Relaxed structures: P4mm BaTiO3(100) on Cmme Pb2OClF(010)

2 cells of BaTiO3(100) on 1 of Pb2OClF(010), with [01-1] along [100]; the film is strained by +1.9% and +0.4% in the plane and −0.4% along its normal. The learned potential PET-MAD placed the film on the substrate, for up to three pairs of terminations. DFT then relaxed up to 6 Å on each side of the interface, with the rest of the substrate held and the rest of the film rigid, and the same atoms of each slab alone.

The interface (10 Ba, 6 Cl, 6 F, 36 O, 12 Pb and 10 Ti atoms), relaxed in r2SCAN+rVV10:
80
Lattice="5.7265 0 0 0 5.7346 0 0 0 51.2" pbc="T T F"
Cl 0.005 4.505 6.714
Pb 0 1.211 8.138
Pb 2.863 4.424 8.188
O 1.449 0.045 9.472
O 4.272 0.05 9.47
F 1.478 2.909 9.495
F 4.249 2.906 9.498
Pb 2.86 1.296 10.804
Pb 5.723 4.495 10.756
Cl 0 1.28 12.631
Cl 2.863 4.455 12.631
Pb 2.863 1.272 14.445
Pb 0 4.463 14.445
O 1.432 0 15.747
O 4.295 0 15.747
F 1.432 2.867 15.747
F 4.295 2.867 15.747
Pb 0 1.272 17.05
Pb 2.863 4.463 17.05
Cl 2.863 1.28 18.864
Cl 0 4.455 18.864
Pb 5.718 1.22 20.735
Pb 2.854 4.42 20.675
F 1.477 2.839 22.015
F 4.232 2.84 22.015
O 1.447 5.662 21.999
O 4.261 5.663 21.998
Pb 2.854 1.281 23.314
Pb 5.717 4.493 23.342
Cl 5.715 1.457 24.363
O 1.375 5.53 26.693
O 4.308 5.533 26.692
Ti 5.705 0.96 26.787
O 1.474 2.704 26.767
O 4.205 2.706 26.763
Ti 2.838 3.874 26.89
Ba 2.841 1.095 28.629
Ba 5.702 3.942 28.638
O 5.703 1.166 28.695
O 2.84 4.078 28.737
Ti 5.704 0.978 30.692
O 1.449 2.633 30.686
O 4.23 2.634 30.687
Ti 2.84 3.85 30.721
O 1.369 5.501 30.695
O 4.311 5.5 30.695
Ba 2.845 1.075 32.661
O 5.697 1.179 32.658
Ba 5.708 3.942 32.661
O 2.834 4.047 32.658
Ti 5.707 0.983 34.644
O 1.447 2.632 34.641
O 4.233 2.645 34.64
Ti 2.844 3.85 34.644
O 1.37 5.512 34.64
O 4.31 5.499 34.641
Ba 2.845 1.075 36.623
O 5.697 1.179 36.62
Ba 5.708 3.942 36.623
O 2.834 4.047 36.62
Ti 5.707 0.983 38.606
O 1.447 2.632 38.602
O 4.233 2.645 38.602
Ti 2.844 3.85 38.606
O 1.37 5.512 38.602
O 4.31 5.499 38.602
Ba 2.843 1.077 40.555
O 5.7 1.181 40.563
Ba 5.707 3.944 40.555
O 2.837 4.048 40.563
Ti 5.705 1.019 42.596
O 1.436 2.603 42.579
O 4.24 2.604 42.579
Ti 2.842 3.886 42.596
O 1.377 5.471 42.579
O 4.3 5.47 42.579
Ba 2.846 1.067 44.419
Ba 5.709 3.935 44.419
O 5.7 1.184 44.475
O 2.836 4.052 44.475

The strained slab of P4mm BaTiO3(100) alone (10 Ba, 30 O and 10 Ti atoms), relaxed in r2SCAN+rVV10:
50
Lattice="5.7265 0 0 0 5.7346 0 0 0 32" pbc="T T F"
O 1.456 2.7 7.136
O 4.218 2.701 7.136
O 1.357 5.567 7.136
O 4.321 5.568 7.136
Ti 5.702 0.993 7.247
Ti 2.837 3.861 7.247
Ba 2.838 1.093 9.02
Ba 5.7 3.96 9.02
O 5.701 1.188 9.11
O 2.837 4.055 9.11
Ti 5.701 0.981 11.103
O 1.446 2.635 11.088
O 4.229 2.637 11.088
Ti 2.838 3.849 11.103
O 1.366 5.504 11.089
O 4.31 5.503 11.088
Ba 2.843 1.077 13.056
O 5.694 1.181 13.054
Ba 5.706 3.944 13.056
O 2.831 4.048 13.054
Ti 5.705 0.985 15.04
O 1.444 2.634 15.037
O 4.23 2.647 15.036
Ti 2.841 3.852 15.04
O 1.367 5.514 15.036
O 4.308 5.501 15.037
Ba 2.843 1.077 17.018
O 5.694 1.181 17.016
Ba 5.706 3.944 17.018
O 2.831 4.048 17.016
Ti 5.705 0.985 19.002
O 1.444 2.634 18.998
O 4.23 2.647 18.998
Ti 2.841 3.852 19.002
O 1.367 5.514 18.998
O 4.308 5.501 18.998
Ba 2.841 1.079 20.951
O 5.697 1.183 20.959
Ba 5.704 3.946 20.951
O 2.834 4.05 20.959
Ti 5.703 1.021 22.992
O 1.434 2.605 22.975
O 4.238 2.606 22.975
Ti 2.839 3.888 22.992
O 1.374 5.473 22.975
O 4.297 5.472 22.975
Ba 2.843 1.069 24.815
Ba 5.707 3.937 24.815
O 5.697 1.186 24.871
O 2.834 4.054 24.871

The interface (10 Ba, 6 Cl, 6 F, 36 O, 12 Pb and 10 Ti atoms), relaxed in r2SCAN+rVV10:
80
Lattice="5.7265 0 0 0 5.7346 0 0 0 51.84" pbc="T T F"
Cl 0.005 4.505 6.594
Pb 0 1.211 8.018
Pb 2.863 4.424 8.068
O 1.449 0.045 9.352
O 4.272 0.05 9.351
F 1.478 2.909 9.375
F 4.249 2.906 9.378
Pb 5.723 4.495 10.637
Pb 2.86 1.296 10.684
Cl 0 1.28 12.511
Cl 2.863 4.455 12.511
Pb 2.863 1.272 14.325
Pb 0 4.463 14.325
O 1.432 0 15.628
O 4.295 0 15.628
F 1.432 2.867 15.628
F 4.295 2.867 15.628
Pb 0 1.272 16.93
Pb 2.863 4.463 16.93
Cl 2.863 1.28 18.744
Cl 0 4.455 18.744
Pb 2.853 4.427 20.541
Pb 5.715 1.243 20.598
F 1.471 2.833 21.863
F 4.233 2.833 21.865
O 1.442 5.677 21.865
O 4.263 5.676 21.869
Pb 2.849 1.296 23.161
Pb 5.715 4.517 23.199
Cl 5.709 1.329 24.498
Ba 4.91 0.391 27.538
O 2.071 0.466 27.481
Ba 2.026 3.229 27.534
O 4.886 3.38 27.488
Ti 2.047 0.316 29.366
O 0.579 1.915 29.372
O 3.497 1.914 29.387
Ti 4.894 3.2 29.365
O 0.642 4.777 29.387
O 3.441 4.772 29.408
Ba 4.907 0.387 31.402
O 2.036 0.486 31.398
Ba 2.039 3.25 31.402
O 4.904 3.349 31.398
Ti 2.045 0.287 33.358
O 0.57 1.949 33.354
O 3.511 1.936 33.355
Ti 4.908 3.154 33.358
O 0.648 4.803 33.355
O 3.434 4.816 33.354
Ba 4.909 0.379 35.336
O 2.035 0.483 35.334
Ba 2.046 3.246 35.336
O 4.898 3.351 35.334
Ti 2.045 0.287 37.32
O 0.57 1.949 37.316
O 3.511 1.936 37.316
Ti 4.908 3.154 37.32
O 0.648 4.803 37.316
O 3.434 4.816 37.316
Ba 4.909 0.379 39.298
O 2.035 0.483 39.295
Ba 2.046 3.246 39.298
O 4.898 3.351 39.295
Ti 2.041 0.285 41.25
O 0.566 1.94 41.264
O 3.517 1.941 41.264
Ti 4.904 3.152 41.25
O 0.653 4.809 41.264
O 3.429 4.807 41.264
O 2.041 0.487 43.237
O 4.904 3.354 43.237
Ba 4.904 0.389 43.327
Ba 2.041 3.256 43.327
Ti 2.042 0.292 45.106
Ti 4.905 3.159 45.106
O 0.557 2 45.223
O 3.529 2 45.223
O 0.665 4.867 45.223
O 3.421 4.867 45.223

The strained slab of P4mm BaTiO3(100) alone (10 Ba, 30 O and 10 Ti atoms), relaxed in r2SCAN+rVV10:
50
Lattice="5.7265 0 0 0 5.7346 0 0 0 32" pbc="T T F"
O 2.036 0.486 7.128
O 4.897 3.353 7.128
Ba 4.899 0.378 7.187
Ba 2.037 3.245 7.187
Ti 2.035 0.325 9.012
O 0.576 1.91 9.029
O 3.495 1.909 9.03
Ti 4.899 3.193 9.012
O 0.631 4.777 9.028
O 3.438 4.777 9.029
O 2.033 0.483 11.037
O 4.896 3.351 11.037
Ba 4.901 0.384 11.051
Ba 2.037 3.251 11.052
Ti 2.04 0.286 13.004
O 0.565 1.948 13
O 3.506 1.935 13.001
Ti 4.903 3.154 13.004
O 0.643 4.803 13.001
O 3.429 4.816 13
Ba 4.904 0.379 14.982
O 2.03 0.483 14.98
Ba 2.041 3.246 14.982
O 4.893 3.35 14.98
Ti 2.04 0.286 16.966
O 0.565 1.948 16.962
O 3.506 1.935 16.963
Ti 4.903 3.154 16.966
O 0.643 4.803 16.963
O 3.429 4.816 16.962
Ba 4.904 0.379 18.945
O 2.03 0.483 18.942
Ba 2.041 3.246 18.945
O 4.893 3.35 18.942
Ti 2.036 0.284 20.896
O 0.561 1.94 20.91
O 3.511 1.941 20.91
Ti 4.899 3.152 20.896
O 0.648 4.808 20.91
O 3.424 4.807 20.91
O 2.036 0.487 22.883
O 4.899 3.354 22.883
Ba 4.899 0.388 22.973
Ba 2.036 3.256 22.973
Ti 2.037 0.292 24.753
Ti 4.9 3.159 24.753
O 0.552 2 24.869
O 3.524 1.999 24.869
O 0.66 4.867 24.869
O 3.416 4.867 24.869
